Relaxed structures: P42/mnm TiO2(100) on R3m KBrO3(11-20)

6 cells of TiO2(100) on 3 of KBrO3(11-20), with [01-2] along [2-201]; the film is strained by +2.8% and −2.5% in the plane and +0.1% along its normal. The learned potential PET-MAD placed the film on the substrate, for up to three pairs of terminations. DFT then relaxed up to 6 Å on each side of the interface, with the rest of the substrate held and the rest of the film rigid, and the same atoms of each slab alone.

The interface (21 Br, 21 K, 159 O and 48 Ti atoms), relaxed in r2SCAN+rVV10:
249
Lattice="-3.7367 6.2914 0 -9.2344 -6.2914 0 0 0 53.76" pbc="T T F"
O -10.828 -1.426 7.337
O -6.504 -1.426 7.337
O -2.18 -1.426 7.337
Br -11.013 -2.824 8.216
Br -6.689 -2.824 8.216
Br -6.102 3.468 8.216
O -9.496 -3.494 8.337
O -5.172 -3.494 8.337
O -4.585 2.798 8.337
K -8.721 -0.009 8.517
K -4.397 -0.009 8.517
K -0.074 -0.009 8.517
O -11.328 -2.247 9.746
O -7.005 -2.247 9.746
O -6.418 4.045 9.746
O -10.978 1.011 10.051
O -6.654 1.011 10.051
O -2.33 1.011 10.051
K -9.055 -3.283 11.318
K -8.468 3.009 11.318
K -4.144 3.009 11.318
O -9.217 -0.412 11.361
O -4.893 -0.412 11.361
Br -10.838 -0.02 11.357
Br -6.514 -0.02 11.357
Br -2.191 -0.02 11.357
O -4.306 5.88 11.361
O -11.008 0.98 12.68
O -6.684 0.98 12.68
O -2.36 0.98 12.68
O -11.301 -2.165 13
O -6.977 -2.165 13
O -6.391 4.126 13
O -9.505 -3.568 14.316
Br -6.811 -3.187 14.316
K -8.76 -0.144 14.316
K -4.436 -0.144 14.316
O -8.918 2.724 14.316
O -4.594 2.724 14.316
Br -6.224 3.104 14.316
Br -1.901 3.104 14.316
K -3.849 6.147 14.316
O -11.301 -2.165 15.631
O -6.977 -2.165 15.631
O -6.391 4.126 15.631
O -11.008 0.98 15.952
O -6.684 0.98 15.952
O -2.36 0.98 15.952
K -9.053 -3.29 17.267
O -9.211 -0.422 17.267
O -4.888 -0.422 17.267
Br -10.841 -0.041 17.267
Br -6.518 -0.041 17.267
Br -2.194 -0.041 17.267
K -8.466 3.002 17.267
K -4.143 3.002 17.267
O -4.301 5.87 17.267
O -11.008 0.98 18.583
O -6.684 0.98 18.583
O -2.36 0.98 18.583
O -11.301 -2.165 18.903
O -6.977 -2.165 18.903
O -6.391 4.126 18.903
O -9.505 -3.568 20.219
Br -6.811 -3.187 20.219
K -8.76 -0.144 20.219
K -4.436 -0.144 20.219
O -8.918 2.724 20.219
O -4.594 2.724 20.219
Br -6.224 3.104 20.219
Br -1.901 3.104 20.219
K -3.849 6.147 20.219
O -11.301 -2.165 21.535
O -6.977 -2.165 21.535
O -6.391 4.126 21.535
O -11.008 0.98 21.855
O -6.684 0.98 21.855
O -2.36 0.98 21.855
K -9.113 -3.247 23.104
K -4.793 -3.234 23.11
O -4.261 5.865 23.102
O -9.212 -0.369 23.217
Br -2.125 0.008 23.193
Br -10.817 0.085 23.246
Br -6.514 0.057 23.221
O -4.892 -0.324 23.256
K -4.093 3 23.333
O -10.862 1.248 24.448
O -6.718 1.204 24.408
O -2.176 1.062 24.474
O -11.613 -1.921 24.925
O -6.523 -1.771 25.387
O -5.94 4.137 25.667
O -9.437 -3.066 25.751
K -8.633 0.23 26.128
K -4.151 -0.459 26.168
O -4.292 2.213 26.183
K -9.307 -6.054 26.25
Br -10.914 -2.535 26.302
Br -5.841 2.687 26.479
Br -6.838 -2.749 26.692
O -10.632 -1.104 27.158
O -5.314 -2.843 27.416
O -7.717 -1.744 27.716
O -5.959 3.022 28.118
O -2.43 -0.432 28.361
O -5.268 0.295 28.449
O -8.11 1.171 28.494
O -3.553 4.467 28.471
O -7.289 -4.226 28.569
O -10.078 -3.218 28.643
Ti -8.45 -2.934 29.395
Ti -11.193 -1.853 29.414
Ti -6.536 1.358 29.368
Ti -9.362 2.311 29.375
Ti -3.756 0.285 29.515
Ti -4.736 5.468 29.504
O -9.329 -1.332 30.137
O -6.489 -2.447 30.212
O -12.135 -0.278 30.24
O -4.627 1.791 30.307
O -7.525 2.799 30.292
O -1.904 0.731 30.392
O -4.253 -0.922 30.784
O -7.022 0.152 30.791
O -9.824 1.203 30.811
O -2.434 3.353 30.834
O -5.264 4.326 30.797
O -8.852 -3.997 30.896
Ti -6.089 -1.292 31.634
Ti -8.825 -0.222 31.64
Ti -11.615 0.814 31.705
Ti -1.399 1.887 31.713
Ti -4.203 2.903 31.739
Ti -7.046 3.911 31.714
O -7.758 -1.57 32.532
O -9.55 -5.73 32.61
O -4.975 -2.587 32.593
O -10.507 -0.52 32.55
O -3.114 1.639 32.627
O -5.906 2.653 32.598
O -7.251 -4.182 33.116
O -10.042 -3.117 33.135
O -2.64 -1.018 33.093
O -5.424 0.027 33.089
O -8.212 1.066 33.084
O -3.592 4.236 33.097
Ti -8.326 -2.844 33.997
Ti -11.111 -1.796 33.997
Ti -3.709 0.302 33.997
Ti -6.494 1.35 33.997
Ti -9.278 2.399 33.997
Ti -4.661 5.544 33.997
O -6.594 -2.537 34.892
O -9.378 -1.488 34.892
O -12.163 -0.44 34.892
O -1.977 0.609 34.892
O -4.761 1.657 34.892
O -7.546 2.706 34.892
O -8.904 -4.109 35.397
O -4.287 -0.963 35.397
O -7.072 0.085 35.397
O -9.856 1.134 35.397
O -2.455 3.231 35.397
O -5.239 4.279 35.397
Ti -6.018 -1.271 36.291
Ti -8.803 -0.222 36.291
Ti -11.588 0.826 36.291
Ti -1.401 1.875 36.291
Ti -4.186 2.923 36.291
Ti -6.97 3.972 36.291
O -4.967 -2.625 37.187
O -7.751 -1.577 37.187
O -10.536 -0.528 37.187
O -0.349 0.52 37.187
O -3.134 1.569 37.187
O -5.919 2.617 37.187
O -7.274 -4.2 37.691
O -10.058 -3.151 37.691
O -2.656 -1.054 37.691
O -5.441 -0.005 37.691
O -8.226 1.043 37.691
O -3.608 4.189 37.691
Ti -8.326 -2.844 38.586
Ti -11.111 -1.796 38.586
Ti -3.709 0.302 38.586
Ti -6.494 1.35 38.586
Ti -9.278 2.399 38.586
Ti -4.661 5.544 38.586
O -6.594 -2.537 39.481
O -9.378 -1.488 39.481
O -12.163 -0.44 39.481
O -1.977 0.609 39.481
O -4.761 1.657 39.481
O -7.546 2.706 39.481
O -8.904 -4.109 39.986
O -4.287 -0.963 39.986
O -7.072 0.085 39.986
O -9.856 1.134 39.986
O -2.455 3.231 39.986
O -5.239 4.279 39.986
Ti -6.018 -1.271 40.881
Ti -8.803 -0.222 40.881
Ti -11.588 0.826 40.881
Ti -1.401 1.875 40.881
Ti -4.186 2.923 40.881
Ti -6.97 3.972 40.881
O -9.556 -5.725 41.781
O -4.938 -2.579 41.781
O -7.723 -1.53 41.781
O -10.508 -0.482 41.781
O -3.106 1.615 41.781
O -5.89 2.664 41.781
O -7.257 -4.155 42.306
O -10.042 -3.107 42.306
O -2.64 -1.01 42.306
O -5.424 0.039 42.306
O -8.209 1.087 42.306
O -3.592 4.233 42.306
Ti -8.372 -2.861 43.19
Ti -11.156 -1.812 43.19
Ti -3.755 0.285 43.19
Ti -6.539 1.333 43.19
Ti -9.324 2.382 43.19
Ti -4.707 5.528 43.19
O -6.557 -2.43 44.06
O -9.341 -1.382 44.06
O -12.126 -0.333 44.06
O -1.939 0.715 44.06
O -4.724 1.764 44.06
O -7.509 2.813 44.06
O -8.781 -3.911 44.657
O -4.164 -0.765 44.657
O -6.949 0.283 44.657
O -9.733 1.332 44.657
O -2.332 3.429 44.657
O -5.116 4.477 44.657
Ti -6.087 -1.335 45.438
Ti -8.872 -0.286 45.438
Ti -11.656 0.762 45.438
Ti -1.47 1.811 45.438
Ti -4.255 2.859 45.438
Ti -7.039 3.908 45.438
O -9.458 -5.481 46.404
O -4.841 -2.335 46.404
O -7.626 -1.286 46.404
O -10.41 -0.238 46.404
O -3.008 1.859 46.404
O -5.793 2.908 46.404

The strained slab of P42/mnm TiO2(100) alone (96 O and 48 Ti atoms), relaxed in r2SCAN+rVV10:
144
Lattice="-3.7367 6.2914 0 -9.2344 -6.2914 0 0 0 32" pbc="T T F"
O -7.152 -3.92 7.039
O -9.936 -2.871 7.038
O -2.534 -0.774 7.039
O -5.319 0.275 7.039
O -8.104 1.323 7.038
O -3.486 4.469 7.039
Ti -8.39 -2.917 8.001
Ti -11.175 -1.869 8.001
Ti -3.773 0.228 8.001
Ti -6.558 1.277 8.001
Ti -9.342 2.326 8.001
Ti -4.725 5.471 8.001
O -6.489 -2.353 8.791
O -9.274 -1.305 8.791
O -12.058 -0.256 8.791
O -1.872 0.792 8.791
O -4.657 1.841 8.791
O -7.441 2.889 8.791
O -8.867 -4.009 9.387
O -4.25 -0.864 9.387
O -7.035 0.185 9.387
O -9.819 1.234 9.387
O -2.418 3.331 9.387
O -5.202 4.379 9.387
Ti -6.056 -1.293 10.248
Ti -8.841 -0.245 10.248
Ti -11.626 0.804 10.248
Ti -1.44 1.852 10.248
Ti -4.224 2.901 10.248
Ti -7.009 3.949 10.248
O -4.954 -2.595 11.136
O -7.738 -1.546 11.136
O -10.523 -0.498 11.136
O -0.337 0.551 11.136
O -3.121 1.599 11.136
O -5.906 2.648 11.136
O -7.253 -4.167 11.664
O -10.038 -3.119 11.664
O -2.636 -1.022 11.664
O -5.421 0.027 11.664
O -8.206 1.075 11.664
O -3.588 4.221 11.664
Ti -8.325 -2.849 12.558
Ti -11.11 -1.8 12.558
Ti -3.708 0.297 12.558
Ti -6.493 1.345 12.558
Ti -9.277 2.394 12.558
Ti -4.66 5.54 12.558
O -6.593 -2.542 13.453
O -9.378 -1.493 13.453
O -12.162 -0.445 13.453
O -1.976 0.604 13.453
O -4.761 1.652 13.453
O -7.545 2.701 13.453
O -8.904 -4.114 13.958
O -4.286 -0.968 13.958
O -7.071 0.08 13.958
O -9.856 1.129 13.958
O -2.454 3.226 13.958
O -5.239 4.275 13.958
Ti -6.018 -1.276 14.852
Ti -8.802 -0.227 14.852
Ti -11.587 0.821 14.852
Ti -1.401 1.87 14.852
Ti -4.185 2.919 14.852
Ti -6.97 3.967 14.852
O -4.966 -2.63 15.748
O -7.75 -1.581 15.748
O -10.535 -0.533 15.748
O -0.349 0.516 15.748
O -3.133 1.564 15.748
O -5.918 2.613 15.748
O -7.273 -4.204 16.252
O -10.057 -3.156 16.252
O -2.656 -1.059 16.252
O -5.44 -0.01 16.252
O -8.225 1.038 16.252
O -3.608 4.184 16.252
Ti -8.325 -2.849 17.148
Ti -11.11 -1.8 17.148
Ti -3.708 0.297 17.148
Ti -6.493 1.345 17.148
Ti -9.277 2.394 17.148
Ti -4.66 5.54 17.148
O -6.593 -2.542 18.042
O -9.378 -1.493 18.042
O -12.162 -0.445 18.042
O -1.976 0.604 18.042
O -4.761 1.652 18.042
O -7.545 2.701 18.042
O -8.904 -4.114 18.548
O -4.286 -0.968 18.548
O -7.071 0.08 18.548
O -9.856 1.129 18.548
O -2.454 3.226 18.548
O -5.239 4.275 18.548
Ti -6.018 -1.276 19.442
Ti -8.802 -0.227 19.442
Ti -11.587 0.821 19.442
Ti -1.401 1.87 19.442
Ti -4.185 2.919 19.442
Ti -6.97 3.967 19.442
O -9.555 -5.729 20.342
O -4.938 -2.584 20.342
O -7.722 -1.535 20.342
O -10.507 -0.487 20.342
O -3.105 1.611 20.342
O -5.89 2.659 20.342
O -7.256 -4.16 20.867
O -10.041 -3.111 20.867
O -2.639 -1.014 20.867
O -5.424 0.034 20.867
O -8.208 1.083 20.867
O -3.591 4.229 20.867
Ti -8.371 -2.866 21.751
Ti -11.156 -1.817 21.751
Ti -3.754 0.28 21.751
Ti -6.538 1.329 21.751
Ti -9.323 2.377 21.751
Ti -4.706 5.523 21.751
O -6.556 -2.435 22.622
O -9.341 -1.386 22.622
O -12.125 -0.338 22.622
O -1.939 0.711 22.622
O -4.723 1.759 22.622
O -7.508 2.808 22.622
O -8.781 -3.916 23.219
O -4.163 -0.77 23.219
O -6.948 0.278 23.219
O -9.733 1.327 23.219
O -2.331 3.424 23.219
O -5.116 4.473 23.219
Ti -6.086 -1.34 23.999
Ti -8.871 -0.291 23.999
Ti -11.656 0.757 23.999
Ti -1.469 1.806 23.999
Ti -4.254 2.855 23.999
Ti -7.038 3.903 23.999
O -9.457 -5.485 24.965
O -4.84 -2.34 24.965
O -7.625 -1.291 24.965
O -10.41 -0.243 24.965
O -3.008 1.855 24.965
O -5.792 2.903 24.965
